Relaxed structures from a DFT study of the coincidence interface of Al-terminated θ-CuAl2(001) with Ta-terminated WC-type TaN(0001)

They can include metastable forms and reference structures, such as a clean host or a free molecule. Learned potentials proposed many of the starting structures, and made any amorphous part.

A periodic cell (Al62Cu31N45Ta60), relaxed in r2SCAN with the first 48 atoms held:
198
Lattice="6.0007 6.0007 0 -12.0015 6.0007 0 -0.9272 -0.064 23.9931" pbc="T T T"
Cu -5.914 4.812 0.956
Cu -2.132 8.594 0.954
Cu -1.676 2.666 1.134
Cu 0.016 4.354 1.138
Cu -10.878 5.705 1.057
Cu -9.018 7.558 1.052
Al -3.812 3.678 1.347
Al -8.408 5.082 1.316
Al -3.831 6.52 1.304
Al -1 6.489 1.328
Al 1.745 6.916 1.313
Al -7.107 9.763 1.276
Al -6.543 7.135 1.413
Al -4.467 9.224 1.415
Al 0.644 2.031 1.519
Al 2.367 4.183 1.515
Al 4.484 6.301 1.51
Al -0.233 8.9 2.435
N -9.531 5.256 21.409
N -4.745 6.469 21.445
N -7.523 7.259 21.436
N -5.535 9.249 21.437
N -1.137 2.862 21.508
N -3.934 3.651 21.458
N -6.737 4.447 21.478
N 0.883 4.844 21.499
N -1.928 5.659 21.457
N -12.331 6.046 21.455
N 2.879 6.842 21.5
N 0.071 7.654 21.484
N -10.321 8.055 21.454
N -2.721 8.462 21.479
N -8.333 10.058 21.465
Ta -4.314 2.047 22.932
Ta -2.366 4.076 22.941
Ta -5.137 4.861 22.895
Ta -7.973 5.676 22.88
Ta -0.339 6.023 22.928
Ta -10.721 6.429 22.863
Ta -3.154 6.846 22.895
Ta -8.712 8.436 22.9
Ta -3.969 9.682 22.883
Ta -6.727 10.421 22.904
Ta -1.525 1.22 22.979
Ta 0.488 3.234 22.977
Ta 2.478 5.23 23.028
Ta -5.948 7.657 22.959
Ta -1.124 8.832 23.019
Cu -8.208 8.436 3.028
Cu -5.754 10.875 3.024
Cu -2.857 2.03 3.054
Cu 0.601 5.535 3.093
Cu -5.32 5.324 3.155
Cu -2.605 8.063 3.205
Al -1.348 4.001 3.543
Al -9.662 6.332 3.633
Al -0.566 1.204 4.072
Al 1.471 3.224 4.106
Al -7.709 10.391 4.318
Al -7.716 4.341 4.396
Al -6.448 7.242 4.369
Al -4.506 9.193 4.399
Al -4.575 3.216 4.458
Al -3.289 6.018 4.469
Al 2.47 6.207 4.473
Al -0.53 7.282 4.53
Cu -8.585 8.101 5.343
Cu -5.475 11.303 5.346
Cu -2.482 2.299 5.416
Cu 0.418 5.18 5.477
Cu -5.538 5.251 5.534
Cu -2.575 8.185 5.645
Al -6.557 9.244 6.402
Al 2.493 4.191 6.592
Al 4.43 6.22 6.589
Al -10.582 7.272 6.578
Al -6.543 3.142 6.739
Al -0.441 3.175 6.651
Al -3.44 4.269 6.674
Al -7.655 6.032 6.708
Al -1.546 6.163 6.838
Al -4.629 7.315 6.838
Al 1.405 7.271 6.758
Al -3.567 10.126 6.928
Cu -8.469 8.153 7.749
Cu -2.471 2.245 7.804
Cu -5.585 11.314 7.752
Cu -5.49 5.175 7.883
Cu 0.544 5.178 7.944
Cu -2.55 8.105 8.193
Cu -5.583 9.012 8.555
Al 1.479 3.059 8.946
Al -7.786 10.333 8.859
Al -4.688 2.994 8.982
Al -3.131 5.547 9.039
Al -0.539 1.172 9.136
Al -9.543 6.181 9.059
Al -7.382 4.145 9.165
Al 2.355 6.265 9.213
Al -6.742 6.933 9.277
Al -0.611 6.93 9.368
Al -0.98 4.027 9.473
Cu -4.353 7.43 9.836
Cu -3.631 9.773 9.912
Cu -2.596 2.301 10.12
Cu -5.724 10.995 10.109
Cu -8.602 8.287 10.174
Cu -5.295 5.024 10.251
Al -5.453 9.179 11.831
Al -8.287 10.082 11.843
Al -3.907 3.621 11.865
Al -6.877 4.435 11.948
Al 0.821 4.856 11.88
Al -9.632 5.284 11.919
Al -1.891 5.675 11.864
Al 2.784 6.868 11.938
Al 0.025 7.654 11.925
Al -10.332 8.085 11.896
Al -2.743 8.42 11.893
Al -0.369 0.21 11.998
Al -1.159 2.903 11.958
Al -4.712 6.49 12.02
Al -7.498 7.18 11.967
Ta -1.542 1.256 14.226
Ta -4.347 2.051 14.193
Ta 0.475 3.246 14.196
Ta -2.334 4.063 14.192
Ta -5.131 4.843 14.221
Ta 2.478 5.243 14.185
Ta -7.933 5.651 14.195
Ta -0.322 6.039 14.219
Ta -10.715 6.454 14.207
Ta -3.113 6.847 14.217
Ta -5.931 7.665 14.195
Ta -8.723 8.459 14.224
Ta -1.133 8.845 14.208
Ta -3.924 9.648 14.218
Ta -6.714 10.45 14.19
N -1.14 2.864 15.677
N -3.939 3.657 15.672
N -6.74 4.455 15.674
N 0.872 4.852 15.67
N -9.537 5.262 15.672
N -1.932 5.66 15.681
N -12.337 6.062 15.669
N -4.736 6.459 15.672
N 2.856 6.857 15.676
N -7.535 7.259 15.67
N 0.059 7.655 15.679
N -10.336 8.07 15.675
N -2.733 8.457 15.679
N -5.535 9.265 15.671
N -8.334 10.067 15.668
Ta -1.533 1.255 17.121
Ta -4.332 2.051 17.119
Ta 0.469 3.256 17.12
Ta -2.331 4.052 17.118
Ta -5.13 4.852 17.113
Ta 2.469 5.256 17.118
Ta -7.93 5.654 17.108
Ta -0.329 6.052 17.122
Ta -10.734 6.459 17.109
Ta -3.129 6.852 17.116
Ta -5.93 7.654 17.108
Ta -8.73 8.458 17.11
Ta -1.129 8.851 17.12
Ta -3.93 9.655 17.108
Ta -6.732 10.459 17.107
N -1.133 2.856 18.581
N -3.932 3.652 18.573
N -6.732 4.451 18.568
N 0.87 4.855 18.583
N -9.533 5.256 18.554
N -1.93 5.654 18.575
N -12.339 6.06 18.564
N -4.733 6.456 18.565
N 2.868 6.855 18.582
N -7.532 7.257 18.558
N 0.069 7.654 18.579
N -10.336 8.062 18.565
N -2.728 8.455 18.569
N -5.534 9.257 18.558
N -8.336 10.062 18.567
Ta -1.53 1.254 20.044
Ta -4.329 2.048 20.035
Ta 0.47 3.253 20.043
Ta -2.328 4.051 20.031
Ta -5.13 4.85 20.018
Ta 2.472 5.253 20.045
Ta -7.927 5.65 20.003
Ta -0.325 6.052 20.036
Ta -10.732 6.456 20.001
Ta -3.127 6.853 20.019
Ta -5.929 7.653 20.011
Ta -8.729 8.456 20.012
Ta -1.127 8.851 20.041
Ta -3.926 9.651 20.004
Ta -6.731 10.454 20.012

A periodic cell (Al62Cu31N45Ta60), relaxed in r2SCAN with the first 48 atoms held:
198
Lattice="6.0007 6.0007 0 -12.0015 6.0007 0 -0.9272 -0.064 23.9931" pbc="T T T"
Cu -5.914 4.812 0.956
Cu -2.132 8.594 0.954
Cu -1.676 2.666 1.134
Cu 0.016 4.354 1.138
Cu -10.878 5.705 1.057
Cu -9.018 7.558 1.052
Al -3.812 3.678 1.347
Al -8.408 5.082 1.316
Al -3.831 6.52 1.304
Al -1 6.489 1.328
Al 1.745 6.916 1.313
Al -7.107 9.763 1.276
Al -6.543 7.135 1.413
Al -4.467 9.224 1.415
Al 0.644 2.031 1.519
Al 2.367 4.183 1.515
Al 4.484 6.301 1.51
Al -0.233 8.9 2.435
N -9.531 5.256 21.409
N -4.745 6.469 21.445
N -7.523 7.259 21.436
N -5.535 9.249 21.437
N -1.137 2.862 21.508
N -3.934 3.651 21.458
N -6.737 4.447 21.478
N 0.883 4.844 21.499
N -1.928 5.659 21.457
N -12.331 6.046 21.455
N 2.879 6.842 21.5
N 0.071 7.654 21.484
N -10.321 8.055 21.454
N -2.721 8.462 21.479
N -8.333 10.058 21.465
Ta -4.314 2.047 22.932
Ta -2.366 4.076 22.941
Ta -5.137 4.861 22.895
Ta -7.973 5.676 22.88
Ta -0.339 6.023 22.928
Ta -10.721 6.429 22.863
Ta -3.154 6.846 22.895
Ta -8.712 8.436 22.9
Ta -3.969 9.682 22.883
Ta -6.727 10.421 22.904
Ta -1.525 1.22 22.979
Ta 0.488 3.234 22.977
Ta 2.478 5.23 23.028
Ta -5.948 7.657 22.959
Ta -1.124 8.832 23.019
Cu -2.856 2.024 3.042
Cu -8.227 8.461 3.025
Cu -5.78 10.903 3.019
Cu -5.332 5.356 3.137
Cu 0.591 5.536 3.099
Cu -2.602 8.091 3.189
Al -1.364 4.015 3.543
Al -9.68 6.361 3.609
Al -0.576 1.227 4.07
Al 1.454 3.252 4.124
Al -7.724 4.401 4.35
Al -7.72 10.408 4.33
Al -4.583 3.223 4.414
Al -3.277 6.044 4.421
Al -6.451 7.288 4.35
Al -4.505 9.239 4.367
Al 2.459 6.221 4.478
Al -0.521 7.301 4.533
Cu -8.583 8.135 5.337
Cu -5.499 11.33 5.339
Cu -2.488 2.309 5.397
Cu 0.406 5.225 5.5
Cu -5.565 5.284 5.499
Cu -2.555 8.233 5.594
Al -6.567 9.289 6.429
Al -3.485 4.3 6.539
Al -10.577 7.283 6.537
Al -0.443 3.194 6.613
Al 2.49 4.247 6.608
Al 4.413 6.275 6.618
Al -6.509 3.221 6.673
Al -7.648 6.078 6.692
Al 1.406 7.313 6.741
Al -4.641 7.372 6.663
Al -1.616 6.17 6.841
Al -3.576 10.212 6.834
Cu -8.478 8.19 7.737
Cu -2.5 2.362 7.799
Cu -5.6 11.329 7.752
Cu -5.443 5.271 7.871
Cu 0.514 5.211 7.957
Cu -2.509 8.248 8.049
Cu -5.455 8.966 8.544
Cu -4.999 2.83 8.777
Al 1.464 2.971 8.853
Al -7.764 10.338 8.905
Al -9.525 6.16 9.037
Al -7.321 4.152 9.146
Al -3.214 4.679 9.107
Al -0.653 1.13 9.208
Al 2.346 6.346 9.173
Al -6.776 6.969 9.259
Al -0.898 6.835 9.422
Al -0.783 3.986 9.607
Al -4.069 7.192 9.567
Cu -3.569 9.694 9.958
Cu -2.706 2.419 10.106
Cu -5.637 10.99 10.093
Cu -5.314 5.039 10.25
Cu -8.637 8.293 10.174
Al -3.934 3.644 11.901
Al -6.883 4.425 11.944
Al 0.801 4.839 11.906
Al -9.611 5.289 11.916
Al -1.893 5.659 11.885
Al 2.797 6.872 11.918
Al 0.021 7.642 11.899
Al -10.346 8.071 11.908
Al -2.729 8.404 11.943
Al -5.478 9.24 11.883
Al -8.31 10.071 11.861
Al -0.362 0.157 12.007
Al -1.184 2.851 11.981
Al -4.739 6.509 12.031
Al -7.496 7.193 11.961
Ta -1.539 1.245 14.229
Ta -4.344 2.047 14.197
Ta 0.477 3.238 14.206
Ta -2.326 4.057 14.204
Ta -5.129 4.843 14.229
Ta 2.477 5.24 14.188
Ta -7.929 5.647 14.194
Ta -0.321 6.042 14.22
Ta -10.715 6.445 14.213
Ta -3.117 6.84 14.227
Ta -5.93 7.66 14.201
Ta -8.722 8.453 14.23
Ta -1.126 8.839 14.211
Ta -3.921 9.645 14.232
Ta -6.72 10.445 14.206
N -1.138 2.858 15.682
N -3.937 3.654 15.677
N -6.739 4.453 15.678
N 0.873 4.849 15.673
N -9.534 5.258 15.677
N -1.929 5.657 15.686
N -12.336 6.058 15.677
N -4.736 6.457 15.681
N 2.857 6.854 15.678
N -7.532 7.256 15.674
N 0.063 7.654 15.685
N -10.334 8.063 15.679
N -2.729 8.453 15.684
N -5.535 9.262 15.678
N -8.338 10.062 15.675
Ta -1.532 1.252 17.125
Ta -4.331 2.049 17.122
Ta 0.47 3.253 17.123
Ta -2.329 4.05 17.122
Ta -5.129 4.849 17.118
Ta 2.47 5.253 17.122
Ta -7.929 5.651 17.111
Ta -0.327 6.049 17.126
Ta -10.732 6.455 17.113
Ta -3.127 6.85 17.122
Ta -5.929 7.652 17.113
Ta -8.73 8.454 17.114
Ta -1.127 8.849 17.124
Ta -3.929 9.652 17.113
Ta -6.732 10.456 17.113
N -1.132 2.854 18.584
N -3.931 3.65 18.576
N -6.731 4.449 18.57
N 0.871 4.853 18.585
N -9.532 5.254 18.557
N -1.929 5.652 18.578
N -12.338 6.058 18.568
N -4.732 6.454 18.568
N 2.868 6.853 18.585
N -7.531 7.255 18.56
N 0.07 7.652 18.582
N -10.336 8.06 18.568
N -2.727 8.453 18.572
N -5.533 9.255 18.561
N -8.336 10.059 18.57
Ta -1.53 1.253 20.045
Ta -4.329 2.047 20.037
Ta 0.47 3.252 20.044
Ta -2.328 4.05 20.033
Ta -5.129 4.849 20.02
Ta 2.472 5.252 20.047
Ta -7.927 5.649 20.005
Ta -0.324 6.051 20.037
Ta -10.732 6.454 20.003
Ta -3.126 6.852 20.021
Ta -5.929 7.652 20.013
Ta -8.729 8.454 20.014
Ta -1.126 8.85 20.043
Ta -3.926 9.65 20.006
Ta -6.731 10.453 20.015

A slab (Al62Cu31N45Ta60), relaxed in r2SCAN with the first 48 atoms held:
198
Lattice="6.0007 6.0007 0 -12.0015 6.0007 0 0 0 34.8414" pbc="T T F"
N -9.531 5.256 13.729
N 1.68 2.054 13.774
N -1.137 2.862 13.828
N -3.934 3.651 13.778
N 3.668 4.057 13.785
N -6.737 4.447 13.798
N 0.883 4.844 13.819
N -1.928 5.659 13.777
N 5.672 6.046 13.775
N -4.745 6.469 13.765
N 2.879 6.842 13.82
N -7.523 7.259 13.756
N 0.071 7.654 13.804
N -2.721 8.462 13.799
N -5.535 9.249 13.757
Ta -5.137 4.861 15.215
Ta -7.973 5.676 15.2
Ta -0.339 6.023 15.248
Ta -10.721 6.429 15.183
Ta -3.154 6.846 15.214
Ta -8.712 8.436 15.219
Ta -3.969 9.682 15.202
Ta -6.727 10.421 15.224
Ta -1.525 1.22 15.299
Ta 0.488 3.234 15.297
Ta -2.366 4.076 15.261
Ta 2.478 5.23 15.348
Ta -5.948 7.657 15.279
Ta 1.687 8.048 15.252
Ta -1.124 8.832 15.339
Cu -6.841 4.748 17.269
Cu -3.059 8.53 17.267
Cu -2.603 2.602 17.447
Cu -9.945 7.494 17.365
Cu -5.804 11.642 17.37
Cu -0.912 4.29 17.451
Al -9.335 5.018 17.629
Al -1.927 6.425 17.641
Al -4.758 6.456 17.617
Al 0.818 6.852 17.626
Al -8.035 9.699 17.589
Al -4.739 3.614 17.66
Al -7.471 7.071 17.726
Al -5.394 9.16 17.728
Al -0.283 1.967 17.832
Al 1.44 4.119 17.828
Al 3.557 6.237 17.823
Al -1.16 8.836 18.748
Ta -1.534 1.256 6.542
Ta 0.467 3.257 6.542
Ta -2.331 4.054 6.542
Ta -5.13 4.853 6.535
Ta 2.467 5.257 6.543
Ta -7.932 5.655 6.528
Ta -0.331 6.055 6.543
Ta -10.735 6.457 6.531
Ta -3.13 6.853 6.535
Ta -5.932 7.655 6.528
Ta 1.669 8.054 6.543
Ta -8.734 8.458 6.532
Ta -1.13 8.853 6.536
Ta -3.931 9.655 6.528
Ta -6.734 10.458 6.532
N 1.666 2.058 8.008
N -1.133 2.855 8.017
N -3.932 3.654 8.015
N 3.666 4.058 8.009
N -6.732 4.453 8.007
N 0.868 4.856 8.018
N -9.534 5.256 8.001
N -1.931 5.654 8.015
N 5.665 6.058 8.008
N -4.731 6.454 8.006
N 2.868 6.856 8.018
N -7.534 7.257 8.001
N 0.069 7.655 8.016
N -2.731 8.455 8.007
N -5.534 9.257 8.001
Ta -1.528 1.251 9.444
Ta 0.472 3.252 9.444
Ta -2.326 4.049 9.443
Ta -5.126 4.849 9.433
Ta 2.473 5.251 9.445
Ta -7.927 5.65 9.424
Ta -0.326 6.05 9.444
Ta -10.73 6.452 9.427
Ta -3.126 6.85 9.434
Ta -5.927 7.65 9.425
Ta 1.674 8.05 9.444
Ta -8.729 8.452 9.429
Ta -1.125 8.849 9.438
Ta -3.927 9.65 9.424
Ta -6.729 10.452 9.429
N 1.668 2.058 10.888
N -1.13 2.853 10.907
N -3.93 3.651 10.899
N 3.667 4.057 10.892
N -6.73 4.449 10.89
N 0.871 4.853 10.908
N -9.531 5.253 10.875
N -1.928 5.653 10.898
N 5.666 6.056 10.888
N -4.731 6.454 10.887
N 2.871 6.852 10.909
N -7.53 7.255 10.879
N 0.071 7.653 10.904
N -2.726 8.453 10.89
N -5.531 9.253 10.88
Ta -5.129 4.849 12.339
Ta -7.926 5.649 12.323
Ta -10.73 6.453 12.322
Ta -3.126 6.852 12.339
Ta -5.928 7.652 12.331
Ta -8.728 8.453 12.333
Ta -3.925 9.65 12.324
Ta -6.73 10.452 12.334
Ta -1.528 1.252 12.366
Ta 0.471 3.251 12.365
Ta -2.327 4.05 12.353
Ta 2.473 5.251 12.368
Ta -0.324 6.051 12.357
Ta 1.673 8.048 12.358
Ta -1.126 8.85 12.361
Cu -9.149 8.402 19.343
Cu -6.734 10.847 19.326
Cu -3.785 1.978 19.377
Cu -0.326 5.462 19.395
Cu -6.357 5.265 19.484
Cu -3.565 8.009 19.488
Al -2.306 3.97 19.845
Al -10.633 6.307 19.902
Al -1.522 1.16 20.395
Al 0.518 3.19 20.423
Al 3.382 4.307 20.702
Al -4.268 5.956 20.697
Al -7.397 7.211 20.691
Al -5.471 9.163 20.664
Al -2.686 10.332 20.651
Al -5.54 3.143 20.755
Al 1.524 6.137 20.781
Al -1.484 7.217 20.801
Cu -6.424 11.245 21.65
Cu -9.52 8.097 21.658
Cu -3.473 2.214 21.754
Cu -0.564 5.137 21.775
Cu -6.523 5.175 21.866
Cu -3.524 8.167 21.889
Al 0.425 1.287 22.785
Al -4.419 4.246 22.895
Al 1.517 4.192 22.897
Al 3.463 6.163 22.894
Al -7.447 9.166 22.86
Al -1.476 3.163 22.965
Al -8.58 6.076 22.998
Al -2.562 6.12 23.04
Al -5.569 7.232 23.041
Al -1.522 9.113 23.031
Al 0.414 7.193 23.055
Al -4.505 10.17 23.092
Cu -3.55 2.241 24.141
Cu -9.48 8.182 24.07
Cu -6.534 11.265 24.062
Cu -6.41 5.074 24.262
Cu -0.497 5.173 24.275
Cu -3.586 8.178 24.38
Cu -5.98 9.003 24.948
Al -10.515 6.224 25.107
Al 0.552 3.088 25.175
Al -1.49 1.198 25.254
Al 3.579 4.146 25.282
Al -8.555 4.28 25.345
Al -7.572 7.077 25.339
Al 1.613 6.02 25.354
Al -0.136 8.577 25.51
Cu -1.927 3.641 25.609
Al -4.227 4.504 25.552
Al -2.143 6.588 25.623
Al -4.925 7.079 26.268
Cu -3.705 2.118 26.501
Cu -6.319 11.266 26.585
Cu -6.43 5.096 26.655
Cu -9.433 7.995 26.709
Cu -4.402 9.451 26.863
Al -0.457 4.921 27.09
Al -6.949 9.051 27.391
Al 0.144 1.819 27.52
Al 2.023 4.169 27.543
Al -10.154 5.734 27.729
Al 3.788 6.236 27.713
Al -3.015 5.4 27.966
Al -1.199 7.44 28.034
Al -5.134 3.403 28.143
Al -2.138 9.958 28.059
Al -2.15 2.95 28.238
Al -7.765 6.698 28.163
Al 1.265 6.671 28.167
Al -3.777 7.882 28.692
Al -5.494 5.855 29.045

A slab (Al62Cu31N45Ta60), relaxed in r2SCAN with the first 48 atoms held:
198
Lattice="6.0007 6.0007 0 -12.0015 6.0007 0 0 0 35.3709" pbc="T T F"
N 1.68 2.054 16.096
N -1.137 2.862 16.149
N -3.934 3.651 16.099
N 3.668 4.057 16.107
N -6.737 4.447 16.12
N 0.883 4.844 16.141
N -9.531 5.256 16.051
N -1.928 5.659 16.099
N 5.672 6.046 16.097
N -4.745 6.469 16.087
N 2.879 6.842 16.142
N -7.523 7.259 16.078
N 0.071 7.654 16.126
N -2.721 8.462 16.121
N -5.535 9.249 16.079
Ta -5.137 4.861 17.537
Ta -7.973 5.676 17.522
Ta -10.721 6.429 17.505
Ta -3.154 6.846 17.536
Ta -8.712 8.436 17.541
Ta -3.969 9.682 17.524
Ta -6.727 10.421 17.546
Ta -1.525 1.22 17.621
Ta 0.488 3.234 17.619
Ta -2.366 4.076 17.583
Ta -0.339 6.023 17.57
Ta -5.948 7.657 17.601
Ta 1.687 8.048 17.574
Ta 2.478 5.23 17.67
Ta -1.124 8.832 17.661
Cu -6.841 4.748 19.591
Cu -3.059 8.53 19.589
Cu -9.945 7.494 19.687
Cu -5.804 11.642 19.692
Cu -2.603 2.602 19.769
Cu -0.912 4.29 19.773
Al -4.758 6.456 19.939
Al 0.818 6.852 19.948
Al -8.035 9.699 19.911
Al -4.739 3.614 19.982
Al -9.335 5.018 19.951
Al -1.927 6.425 19.963
Al -7.471 7.071 20.048
Al 1.44 4.119 20.15
Al 3.557 6.237 20.145
Al -5.394 9.16 20.05
Al -0.283 1.967 20.154
Al -1.16 8.836 21.07
Al 1.672 2.052 6.54
Al -1.123 2.846 6.549
Al -3.92 3.641 6.549
Al 3.671 4.052 6.541
Al -6.721 4.442 6.539
Al 0.877 4.847 6.549
Al -9.527 5.249 6.533
Al -1.919 5.642 6.549
Al 5.672 6.052 6.54
Al -4.721 6.444 6.539
Al 2.877 6.847 6.55
Al -7.527 7.25 6.533
Al 0.081 7.642 6.549
Al -2.72 8.444 6.539
Al -5.527 9.25 6.533
Ta -7.92 5.642 8.844
Ta -10.723 6.446 8.848
Ta -5.92 7.643 8.844
Ta -8.723 8.446 8.849
Ta -3.919 9.643 8.844
Ta -6.723 10.446 8.849
Ta -1.523 1.245 8.86
Ta 0.477 3.246 8.86
Ta -2.32 4.043 8.861
Ta -5.119 4.841 8.852
Ta 2.478 5.246 8.86
Ta -0.319 6.043 8.861
Ta -3.118 6.842 8.852
Ta 1.681 8.043 8.861
Ta -1.118 8.841 8.853
N 1.666 2.058 10.316
N -1.132 2.855 10.327
N -3.931 3.653 10.324
N 3.666 4.058 10.317
N -6.731 4.453 10.314
N 0.868 4.856 10.327
N -9.534 5.256 10.308
N -1.93 5.654 10.324
N 5.666 6.058 10.316
N -4.731 6.454 10.314
N 2.868 6.856 10.328
N -7.534 7.257 10.309
N 0.07 7.654 10.325
N -2.73 8.455 10.314
N -5.534 9.257 10.309
Ta -7.926 5.649 11.748
Ta -5.926 7.65 11.749
Ta -3.926 9.649 11.748
Ta -1.528 1.25 11.77
Ta 0.473 3.251 11.769
Ta -2.326 4.049 11.768
Ta -5.126 4.848 11.759
Ta 2.473 5.251 11.771
Ta -0.325 6.049 11.77
Ta -10.729 6.451 11.752
Ta -3.125 6.849 11.759
Ta 1.675 8.049 11.77
Ta -8.728 8.451 11.754
Ta -1.125 8.848 11.763
Ta -6.728 10.451 11.754
N 1.668 2.057 13.205
N -1.13 2.853 13.224
N -3.93 3.65 13.216
N 3.668 4.056 13.209
N -6.73 4.449 13.207
N 0.872 4.852 13.226
N -9.53 5.252 13.191
N -1.928 5.652 13.216
N 5.667 6.055 13.205
N -4.73 6.453 13.204
N 2.871 6.852 13.226
N -7.53 7.254 13.196
N 0.071 7.653 13.221
N -2.726 8.453 13.207
N -5.531 9.253 13.196
Ta -7.926 5.649 14.646
Ta -10.73 6.453 14.645
Ta -3.925 9.65 14.647
Ta -1.528 1.252 14.69
Ta 0.471 3.251 14.688
Ta -2.327 4.05 14.677
Ta -5.129 4.849 14.662
Ta 2.473 5.251 14.692
Ta -0.324 6.051 14.681
Ta -3.126 6.853 14.662
Ta -5.928 7.651 14.654
Ta 1.673 8.048 14.682
Ta -8.728 8.453 14.656
Ta -1.126 8.85 14.684
Ta -6.73 10.452 14.657
Cu -3.783 1.979 21.684
Cu -0.311 5.49 21.686
Cu -9.153 8.393 21.666
Cu -6.711 10.838 21.675
Cu -6.277 5.3 21.776
Cu -3.578 8.024 21.831
Al -2.285 3.968 22.179
Al -10.638 6.306 22.265
Al -1.525 1.146 22.707
Al 0.524 3.171 22.699
Al 3.37 4.311 23.015
Al -7.423 7.21 23.017
Al -2.702 10.331 23.015
Al -5.508 3.174 23.066
Al -4.213 5.937 23.076
Al 1.533 6.151 23.098
Al -1.481 7.217 23.132
Al -5.493 9.137 23.059
Cu -3.441 2.245 24.041
Cu -0.564 5.094 24.022
Cu -9.554 8.073 23.987
Cu -6.441 11.265 24.014
Cu -6.5 5.211 24.12
Cu -3.523 8.138 24.247
Al 1.536 4.131 25.171
Al -7.537 9.248 25.184
Al 0.494 1.192 25.281
Al -1.402 3.101 25.289
Al -4.497 4.24 25.318
Al -8.582 6.062 25.337
Al 3.48 6.215 25.272
Al 0.404 7.262 25.322
Al -1.525 9.174 25.318
Al -2.542 6.049 25.391
Al -5.612 7.303 25.386
Al -4.462 10.192 25.413
Cu -3.527 2.263 26.425
Cu -0.364 5.134 26.432
Cu -9.447 8.124 26.427
Cu -6.501 5.217 26.503
Cu -6.544 11.221 26.464
Cu -3.474 8.029 26.767
Al 0.44 3.075 27.589
Al 3.021 4.566 27.6
Cu -7.196 8.902 27.619
Al -0.029 8.863 27.703
Cu -1.916 3.838 27.793
Al 1.225 6.47 27.825
Al -2.504 10.105 27.792
Al -1.726 1.252 27.885
Al -1.665 6.591 27.872
Cu -4.927 9.759 27.862
Al -4.039 5.034 27.96
Al -10.74 6.315 27.978
Al -8.008 6.667 28.122
Al -5.403 7.302 28.244
Cu -3.819 2.623 28.747
Cu -9.527 8.437 28.781
Cu -6.81 11.109 28.788
Cu -6.328 5.022 28.879
